Relaxed structures: Pm-3m MgAg(110) on Cmcm BaPd(010)

4 cells of MgAg(110) on 3 of BaPd(010), with [1-10] along [001]; the film is strained by +0.3% and −0.8% in the plane and +0.1% along its normal. The learned potential PET-MAD placed the film on the substrate, for up to three pairs of terminations. DFT then relaxed up to 6 Å on each side of the interface, with the rest of the substrate held and the rest of the film rigid, and the same atoms of each slab alone.

The interface (20 Ag, 12 Ba, 20 Mg and 12 Pd atoms), relaxed in r2SCAN+rVV10:
64
Lattice="0 4.611 0 -13.1841 0 0 0 0 34.56" pbc="T T F"
Ba -10.986 1.16 6.711
Ba -6.592 1.16 6.711
Ba -2.197 1.16 6.711
Pd -8.793 3.467 7.691
Pd -4.398 3.467 7.691
Pd -0.003 3.467 7.691
Pd -13.181 1.16 9.191
Pd -8.786 1.16 9.191
Pd -4.391 1.16 9.191
Ba -10.989 3.462 10.03
Ba -6.594 3.462 10.03
Ba -2.2 3.462 10.03
Ba -4.394 1.159 12.524
Ba -13.133 1.155 12.607
Ba -8.838 1.155 12.607
Pd -6.628 3.465 13.33
Pd -2.158 3.465 13.329
Pd -10.985 3.446 13.403
Pd -6.588 1.164 15.07
Pd -2.195 1.164 15.068
Ba -4.392 3.47 15.643
Ba -8.73 3.474 15.783
Ba -0.051 3.473 15.784
Pd -10.98 1.175 16.476
Mg -6.119 1.167 18.049
Mg -2.653 1.167 18.044
Ag -10.979 3.475 18.442
Mg -12.599 1.169 18.625
Mg -9.357 1.169 18.624
Ag -7.533 3.473 18.817
Ag -4.383 3.473 18.809
Ag -1.239 3.473 18.819
Ag -4.384 1.168 20.653
Ag -7.608 1.168 20.813
Ag -1.163 1.168 20.813
Mg -12.593 3.474 20.884
Mg -9.361 3.474 20.884
Ag -10.977 1.168 20.98
Mg -6.003 3.474 21.019
Mg -2.767 3.474 21.021
Mg -12.625 1.168 23.245
Mg -9.329 1.168 23.245
Mg -6.033 1.168 23.245
Mg -2.737 1.168 23.245
Ag -10.977 3.474 23.245
Ag -7.681 3.474 23.245
Ag -4.385 3.474 23.245
Ag -1.089 3.474 23.245
Mg -12.624 3.473 25.503
Mg -9.328 3.473 25.503
Mg -6.032 3.473 25.503
Mg -2.736 3.473 25.503
Ag -10.978 1.167 25.596
Ag -7.682 1.167 25.596
Ag -4.386 1.167 25.596
Ag -1.09 1.167 25.596
Ag -10.976 3.476 27.713
Ag -7.68 3.476 27.713
Ag -4.384 3.476 27.713
Ag -1.088 3.476 27.713
Mg -12.624 1.171 27.958
Mg -9.328 1.171 27.958
Mg -6.032 1.171 27.958
Mg -2.736 1.171 27.958

The strained slab of Pm-3m MgAg(110) alone (20 Ag and 20 Mg atoms), relaxed in r2SCAN+rVV10:
40
Lattice="0 4.611 0 -13.1841 0 0 0 0 23.04" pbc="T T F"
Mg -12.62 1.175 6.743
Mg -9.324 1.175 6.743
Mg -6.028 1.175 6.743
Mg -2.732 1.175 6.743
Ag -10.973 3.481 6.969
Ag -7.677 3.481 6.969
Ag -4.38 3.481 6.969
Ag -1.084 3.481 6.969
Ag -10.973 1.174 9.135
Ag -7.677 1.174 9.135
Ag -4.381 1.174 9.135
Ag -1.085 1.174 9.135
Mg -12.62 3.479 9.202
Mg -9.325 3.479 9.202
Mg -6.029 3.479 9.202
Mg -2.732 3.479 9.202
Mg -12.621 1.174 11.522
Mg -9.325 1.174 11.522
Mg -6.029 1.174 11.522
Mg -2.733 1.174 11.522
Ag -10.973 3.479 11.522
Ag -7.677 3.479 11.522
Ag -4.381 3.479 11.522
Ag -1.085 3.479 11.522
Mg -12.62 3.478 13.78
Mg -9.324 3.478 13.78
Mg -6.028 3.478 13.78
Mg -2.732 3.478 13.78
Ag -10.973 1.173 13.872
Ag -7.677 1.173 13.872
Ag -4.381 1.173 13.872
Ag -1.085 1.173 13.872
Ag -10.971 3.482 15.99
Ag -7.675 3.482 15.99
Ag -4.379 3.482 15.99
Ag -1.083 3.482 15.99
Mg -12.62 1.177 16.235
Mg -9.324 1.177 16.235
Mg -6.028 1.177 16.235
Mg -2.732 1.177 16.235
